Relaxed structures from a DFT study of an adatom of Ti on free-standing monolayer GeS (puckered)

They can include metastable forms and reference structures, such as a clean host or a free molecule. Learned potentials proposed many of the starting structures, and made any amorphous part.

A slab (Ge50S50Ti, charge +1, net moment 3 μB), relaxed in HSE06:
101
Lattice="17.7165 0 0 0 23.2662 0 0 0 19" pbc="T T F"
S 15.944 21.879 7.399
Ge 0.091 0.1 7.471
Ge 14.081 0.101 7.469
Ge 3.582 0.001 7.705
Ge 10.59 0.002 7.705
Ge 14.189 18.555 7.704
Ge 17.701 18.554 7.704
Ge 7.086 0.02 7.76
Ge 3.543 18.603 7.806
Ge 7.086 18.574 7.809
Ge 10.63 18.603 7.805
Ge 0.033 4.691 7.92
Ge 14.14 4.691 7.919
S 1.789 21.67 7.948
S 12.383 21.67 7.947
Ge 3.532 4.669 7.976
Ge 7.086 4.7 7.962
Ge 10.64 4.67 7.975
Ge 3.535 13.931 8.008
Ge 7.086 13.945 8.015
Ge 10.638 13.931 8.007
Ge 14.175 13.898 7.994
Ge 17.714 13.898 7.995
S 5.333 21.659 8.043
S 8.839 21.66 8.042
S 15.945 3.078 8.072
Ge 0.005 9.288 8.057
Ge 3.55 9.288 8.071
Ge 7.086 9.277 8.076
Ge 10.622 9.288 8.07
Ge 14.168 9.288 8.057
S 1.761 3.026 8.21
S 12.411 3.027 8.209
S 5.315 3.068 8.187
S 8.857 3.068 8.187
S 1.744 17.02 8.189
S 5.299 16.993 8.187
S 8.875 16.994 8.187
S 12.43 17.021 8.189
S 15.945 17.005 8.178
S 15.945 7.679 8.34
S 1.777 7.681 8.36
S 5.313 7.669 8.38
S 8.86 7.669 8.38
S 12.396 7.68 8.359
S 1.768 12.326 8.37
S 12.405 12.326 8.37
S 15.945 12.313 8.361
S 5.31 12.352 8.379
S 8.863 12.352 8.378
Ti 15.946 21.685 9.847
S 14.292 0.533 9.874
S 17.597 0.532 9.877
S 14.293 19.696 9.888
S 17.597 19.694 9.888
S 3.545 0.643 10.042
S 10.627 0.643 10.041
S 7.086 0.688 10.084
S 3.522 19.421 10.068
S 7.086 19.359 10.082
S 10.651 19.421 10.068
S 14.181 5.288 10.245
S 17.708 5.288 10.245
Ge 15.944 2.244 10.296
S 3.533 5.284 10.298
S 7.086 5.291 10.295
S 10.64 5.284 10.298
S 14.178 14.736 10.273
S 17.711 14.736 10.274
S 3.521 14.763 10.276
S 7.087 14.763 10.28
S 10.652 14.764 10.275
Ge 1.817 21.122 10.288
Ge 12.356 21.123 10.287
Ge 1.736 2.145 10.427
Ge 12.437 2.145 10.427
Ge 5.312 2.275 10.447
Ge 8.861 2.275 10.446
S -0.001 9.992 10.361
S 3.545 10.007 10.369
S 7.086 10.016 10.369
S 10.628 10.007 10.368
S 14.174 9.992 10.361
Ge 5.333 20.985 10.359
Ge 8.84 20.985 10.359
Ge 15.945 16.316 10.485
Ge 1.759 16.367 10.514
Ge 5.309 16.377 10.517
Ge 8.864 16.377 10.517
Ge 12.414 16.367 10.514
Ge 1.758 6.891 10.63
Ge 12.415 6.891 10.63
Ge 15.945 6.894 10.611
Ge 5.31 6.89 10.656
Ge 8.863 6.89 10.655
Ge 1.767 11.603 10.673
Ge 5.313 11.622 10.676
Ge 8.86 11.622 10.676
Ge 12.406 11.602 10.672
Ge 15.945 11.595 10.667
Ge 15.945 19.358 11.601

A slab (Ge50S50Ti, net moment 2 μB), relaxed in HSE06:
101
Lattice="17.7165 0 0 0 23.2662 0 0 0 19" pbc="T T F"
Ge 0.001 13.859 7.649
Ge 3.517 13.868 7.625
Ge 7.069 13.867 7.603
Ge 10.646 13.855 7.604
Ge 14.194 13.852 7.635
Ge 3.6 18.485 7.603
Ge 7.128 18.454 7.57
Ge 10.644 18.482 7.602
Ge 3.462 9.154 7.735
Ge 6.983 9.247 7.679
Ge 14.198 9.227 7.731
Ge 10.588 9.284 7.672
Ge 0.045 18.538 7.679
Ge 14.222 18.551 7.692
Ge 7.168 23.2 7.73
Ge 7.044 4.609 7.812
Ge 10.54 4.75 7.778
Ge 17.703 9.167 7.773
Ge 3.648 23.176 7.756
Ge 10.697 23.212 7.764
Ge 3.438 4.518 7.916
Ge 14.207 4.607 7.891
S 12.417 12.249 7.941
S 5.284 12.269 7.929
S 8.856 12.266 7.912
S 5.356 16.846 7.872
S 8.886 16.832 7.862
S 1.789 16.917 7.944
S 12.466 16.931 7.943
S 12.387 21.448 7.934
S 1.912 21.483 7.941
S 16.037 21.485 7.925
Ge 0.142 23.128 7.859
Ge 14.175 23.067 7.901
S 8.79 7.697 7.996
S 12.371 7.681 8.021
S 1.758 12.258 7.97
S 15.954 12.25 7.973
S 15.984 16.938 7.961
S 5.408 21.565 7.977
S 8.93 21.589 8.002
S 5.29 2.98 8.146
S 8.857 3.059 8.117
Ge 17.532 4.387 8.146
S 1.716 7.539 8.141
S 5.253 7.597 8.07
S 12.328 3.189 8.193
S 15.931 7.599 8.151
S 1.689 2.877 8.346
S 15.686 2.87 8.63
S 0.016 14.596 9.941
S 3.554 14.599 9.919
S 7.098 14.565 9.898
S 10.653 14.582 9.897
S 14.194 14.586 9.927
S 3.644 19.144 9.894
S 10.62 19.114 9.898
S 7.146 19.156 9.873
S 7.176 0.6 10.029
S 10.745 0.69 10.041
S 3.516 9.977 9.997
S 7.046 10.012 9.958
S 10.598 10.004 9.963
S 14.157 9.991 10.009
S 17.707 9.983 10.037
S 0.064 19.248 10.004
S 14.238 19.263 10.022
S 3.69 0.541 10.087
S 7.056 5.372 10.092
S 10.543 5.512 10.064
Ge 16.018 20.787 10.147
S 0.341 0.241 10.205
S 3.508 5.294 10.181
S 14.071 5.463 10.152
Ge 5.275 11.608 10.242
Ge 8.825 11.617 10.225
Ge 1.795 16.197 10.239
Ge 5.345 16.195 10.185
Ge 8.869 16.184 10.173
Ge 12.418 16.182 10.23
Ge 15.964 16.189 10.248
Ge 1.926 20.825 10.245
Ge 5.399 20.753 10.241
Ge 12.334 20.801 10.233
S 17.653 5.327 10.329
Ge 8.756 7.075 10.322
Ge 12.314 7.113 10.348
Ge 1.764 11.592 10.284
Ge 12.382 11.603 10.255
Ge 15.938 11.594 10.288
Ge 8.897 20.758 10.255
S 14.002 23.248 10.262
Ge 5.414 2.177 10.405
Ge 8.948 2.216 10.386
Ge 5.27 6.938 10.388
Ge 12.159 2.747 10.504
Ge 1.749 6.919 10.466
Ge 15.897 6.999 10.48
Ge 1.866 2.038 10.574
Ge 14.733 2.218 10.74
Ti 16.037 23.206 11.43

A slab (Ge50S50Ti, net moment 2 μB), relaxed in HSE06:
101
Lattice="17.7165 0 0 0 23.2662 0 0 0 19" pbc="T T F"
Ge 3.519 13.9 7.642
Ge 7.071 13.899 7.619
Ge 10.649 13.888 7.62
Ge 3.603 18.516 7.607
Ge 7.132 18.483 7.573
Ge 10.648 18.508 7.603
Ge 6.984 9.286 7.697
Ge 10.59 9.322 7.689
Ge 14.201 9.264 7.75
Ge 0.004 13.891 7.667
Ge 14.197 13.884 7.652
Ge 0.048 18.569 7.684
Ge 14.225 18.581 7.695
Ge 7.172 23.232 7.726
Ge 7.045 4.647 7.816
Ge 10.54 4.791 7.783
Ge 3.464 9.191 7.754
Ge 17.706 9.203 7.793
Ge 3.652 23.208 7.752
Ge 10.699 23.244 7.756
Ge 3.44 4.553 7.923
Ge 14.209 4.65 7.894
S 5.286 12.302 7.947
S 8.859 12.299 7.929
S 5.359 16.877 7.88
S 8.889 16.86 7.869
S 1.916 21.518 7.942
S 12.389 21.482 7.927
S 16.042 21.519 7.924
Ge 14.178 23.098 7.895
Ge 0.146 23.163 7.867
S 8.791 7.735 8.01
S 12.374 7.718 8.034
S 1.76 12.291 7.99
S 12.42 12.282 7.96
S 15.957 12.283 7.994
S 1.792 16.949 7.952
S 12.47 16.959 7.951
S 15.987 16.969 7.971
S 5.412 21.597 7.972
S 8.933 21.62 7.999
S 5.293 3.016 8.149
S 8.859 3.097 8.116
S 5.255 7.634 8.086
S 12.33 3.229 8.189
Ge 17.537 4.423 8.151
S 1.719 7.575 8.158
S 15.934 7.635 8.167
S 1.691 2.909 8.349
S 15.687 2.908 8.626
S 3.557 14.637 9.934
S 7.101 14.601 9.912
S 10.656 14.617 9.912
S 14.197 14.623 9.943
S 10.625 19.148 9.897
S 3.648 19.18 9.896
S 7.151 19.191 9.874
S 7.181 0.632 10.024
S 10.748 0.726 10.033
S 3.519 10.011 10.017
S 7.048 10.047 9.978
S 10.6 10.038 9.982
S 14.159 10.024 10.029
S 0.019 14.633 9.958
S 0.066 19.285 10.007
S 14.24 19.3 10.022
S 3.696 0.572 10.083
S 7.058 5.402 10.099
S 10.545 5.544 10.072
S 17.71 10.016 10.057
Ge 16.021 20.824 10.145
S 0.349 0.268 10.213
S 3.511 5.323 10.19
S 14.072 5.493 10.16
Ge 8.828 11.652 10.243
Ge 1.798 16.236 10.25
Ge 5.348 16.232 10.195
Ge 8.872 16.22 10.182
Ge 12.42 16.219 10.24
Ge 5.404 20.79 10.238
Ge 12.336 20.838 10.227
Ge 1.93 20.862 10.247
S 14.004 0.016 10.256
S 17.655 5.356 10.338
Ge 8.757 7.106 10.333
Ge 1.767 11.626 10.304
Ge 5.277 11.643 10.261
Ge 12.384 11.637 10.274
Ge 15.94 11.627 10.308
Ge 15.966 16.227 10.26
Ge 8.902 20.793 10.253
Ge 5.419 2.207 10.406
Ge 8.951 2.249 10.383
Ge 5.272 6.967 10.401
Ge 12.316 7.144 10.36
Ge 12.164 2.782 10.498
Ge 1.752 6.947 10.48
Ge 15.899 7.027 10.494
Ge 1.873 2.068 10.576
Ge 14.737 2.252 10.735
Ti 16.036 23.242 11.427

A slab (Ge50S50Ti, charge -1, net moment 1 μB), relaxed in HSE06:
101
Lattice="17.7165 0 0 0 23.2662 0 0 0 19" pbc="T T F"
Ge 17.167 21.905 6.821
S 1.415 20.698 6.882
S 0.007 0.522 8.319
Ge 3.498 17.925 8.299
Ge 14.289 22.528 8.328
Ge 3.691 23.242 8.378
S 16.024 20.815 8.64
S 5.581 21.819 8.607
Ge 10.883 22.931 8.627
Ge 7.032 18.274 8.747
Ge 7.427 0.126 8.79
Ge 10.575 18.201 8.846
Ge 2.074 21.283 8.937
S 9.005 21.498 8.878
Ge 3.746 5.078 9.028
Ge 14.086 18.217 8.989
Ge 17.685 18.195 8.959
S 12.478 21.154 8.959
S 16.038 3.323 9.114
S 1.941 3.525 9.087
S 12.462 3.155 9.249
Ge 14.158 4.841 9.25
Ge 0.057 5.014 9.155
S 1.774 16.534 9.216
Ge 10.627 4.744 9.321
S 12.278 16.559 9.326
S 15.904 16.591 9.329
S 5.289 16.688 9.274
S 8.745 16.688 9.308
Ge 7.169 4.793 9.438
Ge 3.56 13.712 9.351
Ge 7.082 13.721 9.366
Ge 10.598 13.842 9.447
Ge 17.705 13.823 9.406
S 8.891 3.128 9.531
Ge 14.152 13.894 9.48
Ge 10.703 9.348 9.629
Ge 3.584 9.405 9.589
Ge 7.22 9.412 9.601
Ge 14.18 9.36 9.64
Ge 17.694 9.37 9.597
S 5.242 3.336 9.689
S 1.787 7.767 9.832
S 5.417 7.829 9.809
S 5.328 12.107 9.792
S 1.766 12.174 9.788
S 8.854 12.182 9.847
S 8.944 7.735 9.868
S 12.453 7.718 9.898
S 15.948 7.736 9.873
S 12.39 12.279 9.874
S 15.926 12.268 9.876
S 3.321 19.626 9.992
Ge 16.53 1.356 10.234
Ti 1.072 0.09 10.422
Ge 17.509 21.115 10.421
S 14.467 0.335 10.472
S 3.382 0.45 10.755
Ge 5.195 21.011 10.789
S 10.902 0.434 10.905
S 6.961 19.364 10.862
S 10.524 19.113 11.035
S 7.253 0.437 11.087
Ge 2.13 2.435 11.172
S 14.102 18.898 11.199
S 0.017 19.042 11.168
Ge 8.857 20.88 11.184
Ge 12.712 1.917 11.271
Ge 12.481 20.533 11.339
S 3.64 5.532 11.458
Ge 8.99 1.851 11.613
S 0.062 5.246 11.552
S 14.224 5.182 11.623
S 3.566 14.582 11.566
S 7.014 14.645 11.575
S 0.051 14.705 11.614
Ge 1.847 16.303 11.583
Ge 5.259 16.27 11.649
S 10.713 5.231 11.685
S 10.525 14.691 11.655
S 14.137 14.757 11.696
Ge 8.77 16.311 11.686
Ge 12.343 16.421 11.7
Ge 15.943 16.394 11.692
S 7.167 5.39 11.759
Ge 4.462 3.184 11.939
S 0.006 10.01 11.901
S 3.555 9.979 11.9
S 7.131 9.98 11.926
S 10.665 10.023 11.935
S 14.184 10.038 11.94
Ge 1.706 6.932 12.048
Ge 12.482 6.787 12.11
Ge 15.966 6.777 12.064
Ge 9.013 6.898 12.11
Ge 5.455 7.065 12.053
Ge 1.782 11.635 12.11
Ge 5.343 11.602 12.123
Ge 8.887 11.638 12.166
Ge 12.412 11.673 12.179
Ge 15.954 11.658 12.174

A slab (Ge50S50Ti, charge -1, net moment 3 μB), relaxed in HSE06:
101
Lattice="17.7165 0 0 0 23.2662 0 0 0 19" pbc="T T F"
Ge 3.601 18.504 7.6
Ge 7.13 18.468 7.567
Ge 10.645 18.517 7.596
Ge 0.054 18.555 7.633
Ge 0.093 23.046 7.622
Ge 14.278 22.995 7.618
Ge 6.981 9.293 7.731
Ge 10.585 9.327 7.721
Ge 0.001 13.914 7.692
Ge 3.523 13.916 7.68
Ge 7.07 13.913 7.665
Ge 10.643 13.907 7.66
Ge 14.19 13.909 7.681
Ge 14.223 18.59 7.66
Ge 3.623 23.151 7.656
Ge 7.169 23.21 7.673
Ge 10.741 23.209 7.696
Ge 7.048 4.6 7.813
Ge 10.547 4.754 7.771
Ge 3.463 9.204 7.775
Ge 17.694 9.218 7.801
Ge 14.189 9.279 7.766
S 12.413 21.444 7.829
S 16.061 21.384 7.77
S 1.908 21.452 7.831
Ge 3.416 4.517 7.875
Ge 14.19 4.63 7.852
S 1.807 16.921 7.936
S 5.36 16.864 7.894
S 8.886 16.851 7.875
S 12.458 16.958 7.937
S 15.982 16.961 7.943
S 5.412 21.563 7.897
S 8.941 21.609 7.932
Ge 17.516 4.411 8.039
S 8.784 7.74 8.027
S 1.758 12.309 8.015
S 5.288 12.31 7.982
S 8.855 12.31 7.968
S 12.414 12.302 7.992
S 15.952 12.305 8.016
S 5.278 2.984 8.108
S 8.868 3.062 8.116
S 5.252 7.639 8.093
S 12.366 7.732 8.051
S 1.666 2.887 8.25
S 12.322 3.197 8.165
S 1.713 7.596 8.151
S 15.921 7.651 8.154
S 15.69 2.928 8.511
S 7.151 19.205 9.847
S 10.654 14.641 9.941
S 3.631 19.201 9.874
S 10.641 19.184 9.866
S 0.076 19.255 9.943
S 0.198 0.247 9.977
S 3.639 0.51 9.982
S 7.164 0.593 9.971
S 10.779 0.641 9.992
S 3.512 10.016 10.039
S 7.044 10.046 10.011
S 10.597 10.043 10.013
S 14.156 10.034 10.049
S 3.558 14.647 9.965
S 7.102 14.617 9.951
S 0.015 14.661 9.972
S 14.194 14.658 9.959
S 14.235 19.291 9.975
S 14.14 23.21 10.002
S 3.488 5.285 10.147
S 7.047 5.368 10.089
S 10.544 5.517 10.06
S 14.065 5.468 10.142
S 17.701 10.025 10.069
Ge 16.027 20.811 10.103
Ge 1.798 16.268 10.241
Ge 5.345 16.251 10.209
Ge 8.873 16.251 10.189
Ge 12.418 16.266 10.232
Ge 15.966 16.276 10.242
Ge 5.394 20.807 10.177
Ge 8.917 20.811 10.196
Ge 1.876 20.889 10.167
Ge 12.396 20.915 10.175
S 17.641 5.325 10.262
Ge 8.756 7.067 10.336
Ge 1.758 11.631 10.321
Ge 5.272 11.644 10.288
Ge 12.382 11.644 10.299
Ge 15.936 11.638 10.324
Ge 8.825 11.654 10.275
Ge 5.367 2.135 10.351
Ge 8.993 2.18 10.371
Ge 5.249 6.919 10.392
Ge 12.319 7.106 10.37
Ge 1.752 1.956 10.454
Ge 12.156 2.699 10.476
Ge 1.726 6.901 10.459
Ge 15.895 6.984 10.474
Ge 14.718 2.118 10.679
Ti 16.049 23.132 11.433

A slab (Ge50S50Ti, charge -2, net moment 2 μB), relaxed in HSE06:
101
Lattice="17.7165 0 0 0 23.2662 0 0 0 19" pbc="T T F"
Ge 3.535 13.867 7.401
Ge 7.088 13.911 7.428
Ge 17.712 13.879 7.415
Ge 3.558 18.508 7.36
Ge 7.089 18.479 7.354
Ge 0.026 18.58 7.401
Ge 10.657 13.937 7.452
Ge 14.187 13.916 7.45
Ge 10.596 18.617 7.487
Ge 14.178 18.713 7.536
Ge 3.537 9.169 7.609
Ge 7.085 9.194 7.603
Ge 10.655 9.219 7.622
Ge 14.196 9.203 7.626
Ge 17.708 9.164 7.616
S 1.765 16.916 7.648
S 5.306 16.863 7.618
S 8.848 16.864 7.615
Ge 14.201 23.141 7.555
Ge 0.04 23.184 7.613
Ge 3.604 23.217 7.607
S 1.759 12.271 7.742
S 5.315 12.281 7.734
S 12.448 17.048 7.738
S 15.934 17.03 7.71
S 16.026 21.505 7.7
S 1.859 21.558 7.731
Ge 7.138 23.203 7.681
Ge 3.506 4.504 7.83
Ge 17.565 4.453 7.826
S 8.884 12.329 7.762
S 12.418 12.32 7.788
S 15.942 12.294 7.771
S 12.367 21.549 7.786
S 5.355 21.573 7.788
Ge 10.651 23.254 7.783
Ge 7.19 4.503 7.893
S 8.892 21.588 7.894
Ge 10.765 4.43 7.951
Ge 14.184 4.411 7.981
S 1.774 7.6 8.008
S 5.323 7.597 8
S 8.868 7.639 7.99
S 15.94 7.609 8.026
S 12.418 7.654 8.023
S 5.352 2.961 8.145
S 1.735 2.912 8.152
S 8.93 2.923 8.359
S 15.918 2.956 8.401
S 12.427 2.882 8.596
S 7.068 19.118 9.65
S 3.569 19.154 9.648
S 3.535 14.618 9.671
S 7.083 14.637 9.693
S 0 14.653 9.68
S 10.652 14.709 9.715
S 14.192 14.689 9.712
S 0.077 19.23 9.711
S 3.548 10.047 9.844
S 7.092 10.07 9.838
S 10.594 19.114 9.752
S 3.585 0.51 9.944
S 0.005 10.047 9.859
S 10.634 10.081 9.867
S 14.184 10.071 9.878
Ge 1.784 16.243 9.945
Ge 5.309 16.238 9.93
Ge 8.85 16.32 9.929
S 14.245 19.351 9.863
S 0.133 0.351 9.953
S 7.054 0.454 10.005
Ge 12.418 16.324 10.01
Ge 15.967 16.286 9.986
Ge 5.349 20.732 10.026
Ge 1.862 20.838 10.006
Ge 16.049 20.796 9.983
S 14.085 23.071 9.953
S 3.539 5.32 10.085
S 0.009 5.371 10.113
S 7.107 5.374 10.124
S 10.649 5.48 10.138
Ge 1.773 11.654 10.065
Ge 5.31 11.673 10.052
Ge 8.86 11.691 10.075
Ge 12.416 11.683 10.103
Ge 15.961 11.668 10.093
Ge 8.884 20.675 10.125
S 10.633 0.388 10.176
S 14.171 5.45 10.226
Ge 12.517 21.157 10.196
Ge 1.762 6.945 10.337
Ge 5.299 6.941 10.319
Ge 8.863 7.035 10.321
Ge 1.743 2.04 10.37
Ge 5.344 2.069 10.371
Ge 15.976 6.988 10.384
Ge 12.434 7.067 10.377
Ge 8.909 1.983 10.583
Ge 11.891 2.377 10.943
Ti 16.026 23.034 11.374
Ge 14.085 1.401 11.646

A slab (Ge50S50Ti, charge -2, net moment 4 μB), relaxed in HSE06:
101
Lattice="17.7165 0 0 0 23.2662 0 0 0 19" pbc="T T F"
Ge 7.023 18.432 7.562
Ge 3.493 18.452 7.588
Ge 3.506 13.9 7.745
Ge 7.077 13.937 7.747
Ge 10.577 18.577 7.683
Ge 17.669 18.598 7.728
Ge 3.519 23.15 7.68
Ge 7.042 23.111 7.69
Ge 17.706 23.113 7.712
Ge 10.643 13.944 7.783
Ge 14.165 13.929 7.817
Ge 17.681 13.897 7.787
Ge 14.155 18.702 7.832
S 1.79 21.475 7.845
Ge 10.525 23.117 7.846
Ge 3.579 9.242 7.936
Ge 7.123 9.211 7.942
S 5.245 16.797 7.869
S 8.824 16.855 7.885
S 8.737 21.429 7.86
S 5.255 21.512 7.89
Ge 14.079 23.138 7.881
Ge 10.637 9.248 7.973
Ge 0.01 9.27 7.973
Ge 14.174 9.261 8
S 1.679 16.91 7.966
S 12.417 17.029 8.04
S 12.32 21.454 7.983
S 15.914 21.541 7.99
Ge 7.238 4.545 8.092
Ge 3.525 4.601 8.065
S 1.737 12.292 8.105
S 5.3 12.32 8.071
S 8.869 12.346 8.099
S 12.403 12.329 8.15
S 15.899 17.018 8.069
Ge 17.647 4.618 8.238
S 15.917 12.304 8.154
S 5.355 3.031 8.27
Ge 10.845 4.443 8.304
Ge 14.219 4.538 8.277
S 5.345 7.639 8.313
S 8.891 7.64 8.348
S 1.795 7.683 8.313
S 1.74 3.022 8.396
S 12.402 7.685 8.37
S 15.961 7.699 8.373
S 8.974 2.929 8.472
S 12.598 2.956 8.892
S 15.965 3.089 8.923
S 6.996 19.113 9.828
S 3.505 19.151 9.851
S 10.514 19.198 9.936
S 0.198 0.278 10.042
S 7.012 0.432 10.015
S 3.573 0.498 10.007
S 3.499 14.653 10.011
S 7.058 14.677 10.009
S 10.615 14.728 10.039
S 17.712 19.329 10.023
S 10.489 0.177 10.13
S 14.151 14.712 10.079
S 17.683 14.668 10.051
S 14.177 19.377 10.142
S 0.013 10.084 10.233
S 3.563 10.085 10.183
S 7.092 10.094 10.176
S 10.617 10.105 10.221
Ge 5.274 16.292 10.201
Ge 8.815 16.348 10.212
Ge 5.277 20.726 10.169
Ge 8.764 20.807 10.172
Ge 1.819 20.904 10.181
S 3.573 5.352 10.347
S 14.166 10.088 10.259
Ge 1.743 16.28 10.274
Ge 12.376 16.349 10.324
Ge 15.932 16.309 10.348
Ge 15.951 20.907 10.322
S 13.916 23.226 10.275
S 7.126 5.318 10.367
Ge 1.788 11.696 10.425
Ge 5.323 11.71 10.388
Ge 8.847 11.721 10.415
Ge 12.298 21.025 10.352
Ge 5.331 2.041 10.453
S 10.663 5.414 10.514
S 0.066 5.499 10.478
S 14.198 5.569 10.511
Ge 12.39 11.708 10.466
Ge 15.947 11.692 10.473
Ge 8.921 1.803 10.62
Ge 1.752 1.986 10.558
Ge 5.36 6.924 10.616
Ge 1.865 7.042 10.636
Ge 8.86 6.962 10.67
Ge 12.383 7.098 10.715
Ge 16 7.122 10.717
Ge 13.206 2.061 11.191
Ge 15.682 2.794 11.342
Ti 15.978 0.172 11.438

A slab (Ge50S50Ti, charge +2, net moment 2 μB), relaxed in rev-vdW-DF2:
101
Lattice="18.3517 0 0 0 21.881 0 0 0 19" pbc="T T F"
S 16.516 20.464 7.406
Ge 0.088 0.163 7.625
Ge 14.594 0.163 7.624
Ge 14.692 17.517 7.663
Ge 18.341 17.518 7.665
Ge 3.74 0.098 7.767
Ge 7.341 0.091 7.814
Ge 10.941 0.098 7.766
Ge 7.341 17.526 7.838
Ge 3.684 17.568 7.822
Ge 10.998 17.568 7.821
Ge 0.012 4.478 7.9
Ge 14.669 4.478 7.899
Ge 3.677 4.458 7.963
Ge 7.34 4.487 7.96
Ge 11.004 4.459 7.962
Ge 0.009 8.784 8.027
Ge 14.672 8.784 8.026
Ge 0.002 13.096 7.963
Ge 14.68 13.096 7.962
Ge 3.664 13.154 8.004
Ge 7.341 13.173 8.017
Ge 11.018 13.153 8.003
S 1.877 20.35 7.98
S 12.805 20.35 7.978
S 1.821 2.774 8.113
S 5.51 2.822 8.14
S 9.171 2.822 8.139
S 12.86 2.774 8.111
S 16.517 2.818 8.062
Ge 3.68 8.785 8.057
Ge 7.34 8.759 8.09
Ge 11.001 8.785 8.057
S 16.517 15.938 8.079
S 1.791 15.961 8.13
S 12.89 15.961 8.128
S 5.524 20.319 8.058
S 9.158 20.319 8.058
S 5.486 15.915 8.16
S 9.195 15.915 8.159
S 1.85 7.146 8.285
S 5.498 7.113 8.33
S 9.184 7.114 8.329
S 12.832 7.146 8.284
S 16.517 7.144 8.251
S 1.831 11.506 8.308
S 5.499 11.545 8.333
S 9.182 11.544 8.332
S 12.85 11.506 8.307
S 16.517 11.485 8.283
Ti 16.515 20.404 9.73
S 14.834 18.539 9.932
S 18.198 18.539 9.934
S 14.87 0.402 10.041
S 18.163 0.401 10.043
S 3.671 0.595 10.165
S 7.341 0.604 10.195
S 11.011 0.595 10.164
S 7.341 18.134 10.193
S 3.65 18.196 10.171
S 11.032 18.197 10.17
S 14.692 4.906 10.284
S 18.342 4.907 10.284
S 3.618 13.832 10.346
S 11.064 13.832 10.345
S 14.697 13.793 10.323
S 18.336 13.793 10.323
Ge 1.875 2.203 10.427
Ge 12.806 2.203 10.426
Ge 16.516 2.23 10.384
S 3.628 4.849 10.362
S 11.053 4.849 10.361
S 7.341 4.892 10.367
S 3.67 9.327 10.425
S 7.341 9.328 10.449
S 11.011 9.326 10.425
S 14.684 9.3 10.402
S 18.349 9.3 10.402
S 7.341 13.815 10.358
Ge 16.517 15.352 10.413
Ge 5.535 19.79 10.433
Ge 9.147 19.789 10.432
Ge 1.95 19.949 10.367
Ge 12.732 19.949 10.365
Ge 5.534 2.251 10.489
Ge 9.148 2.251 10.488
Ge 1.818 15.469 10.516
Ge 5.499 15.456 10.549
Ge 9.182 15.456 10.548
Ge 12.863 15.469 10.514
Ge 1.815 6.536 10.63
Ge 12.867 6.536 10.629
Ge 16.516 6.552 10.598
Ge 5.484 6.51 10.673
Ge 9.197 6.511 10.673
Ge 1.827 10.944 10.678
Ge 12.854 10.944 10.677
Ge 16.516 10.93 10.659
Ge 5.502 10.974 10.695
Ge 9.18 10.973 10.695
Ge 16.516 18.075 11.594

A slab (Ge50S50Ti, charge +1, net moment 1 μB), relaxed in rev-vdW-DF2:
101
Lattice="18.3517 0 0 0 21.881 0 0 0 19" pbc="T T F"
Ge 0.022 13.081 7.62
Ge 3.67 13.094 7.61
Ge 7.306 13.119 7.602
Ge 10.997 13.11 7.608
Ge 14.697 13.085 7.613
Ge 0.037 17.463 7.616
Ge 3.696 17.508 7.614
Ge 7.355 17.515 7.618
Ge 11.005 17.489 7.626
Ge 0.061 0.001 7.75
Ge 3.631 8.647 7.718
Ge 0.024 8.711 7.735
Ge 7.28 8.706 7.689
Ge 10.961 8.796 7.664
Ge 14.692 8.78 7.712
Ge 14.706 17.478 7.65
Ge 3.731 0.104 7.786
Ge 7.392 0.081 7.766
Ge 11.05 0.085 7.812
Ge 7.359 4.39 7.818
Ge 14.706 4.433 7.843
Ge 10.995 4.465 7.815
S 9.168 15.848 7.845
S 16.564 20.194 7.847
Ge 3.635 4.375 7.876
S 1.848 11.457 7.899
S 5.489 11.464 7.88
S 9.152 11.491 7.866
S 12.842 11.469 7.874
S 16.533 11.453 7.894
S 16.543 15.848 7.859
S 1.856 15.858 7.869
S 5.521 15.876 7.852
S 12.876 15.87 7.884
S 12.846 20.188 7.921
S 1.886 20.277 7.902
Ge 14.675 21.79 7.868
S 5.47 7.027 8.019
S 9.148 7.121 7.97
S 12.814 7.184 7.963
S 5.535 20.326 7.954
S 9.228 20.313 7.968
S 5.513 2.752 8.08
S 9.218 2.768 8.087
Ge 18.201 4.309 8.083
S 1.802 7.015 8.067
S 16.526 7.131 8.054
S 1.764 2.72 8.197
S 12.865 2.861 8.178
S 16.329 2.723 8.539
S 3.666 9.304 10.049
S 7.313 9.324 10.031
S 10.972 9.373 10.021
S 0.021 13.655 9.981
S 3.685 13.683 9.972
S 7.326 13.68 9.963
S 11.008 13.674 9.973
S 14.693 13.653 9.975
S 0.038 18.026 10.017
S 3.704 18.037 9.979
S 10.987 17.971 9.995
S 7.362 18.051 9.988
S 7.399 0.533 10.148
S 0.016 9.336 10.078
S 14.669 9.359 10.063
S 14.748 18.034 10.059
Ge 16.578 19.531 10.122
S 0.184 0.406 10.176
S 3.734 0.557 10.184
S 11.118 0.58 10.18
S 3.651 4.897 10.233
S 7.348 4.956 10.172
S 10.994 5.069 10.164
S 14.612 5.179 10.165
Ge 9.129 10.993 10.241
Ge 1.859 15.287 10.234
Ge 5.513 15.325 10.22
Ge 9.162 15.314 10.212
Ge 12.849 15.278 10.239
Ge 16.537 15.273 10.226
S 14.65 0.043 10.338
Ge 12.77 6.802 10.346
Ge 1.859 10.963 10.279
Ge 5.485 10.958 10.255
Ge 12.821 11.002 10.252
Ge 16.529 10.983 10.275
Ge 12.791 19.619 10.266
Ge 1.914 19.684 10.253
Ge 5.544 19.679 10.289
Ge 9.198 19.672 10.3
Ge 5.593 2.192 10.431
Ge 9.245 2.161 10.439
S 18.31 5.003 10.365
Ge 5.498 6.564 10.399
Ge 9.127 6.672 10.353
Ge 16.505 6.739 10.441
Ge 1.964 2.226 10.519
Ge 12.727 2.591 10.528
Ge 1.834 6.6 10.457
Ge 15.459 2.303 10.752
Ti 16.695 21.851 11.398
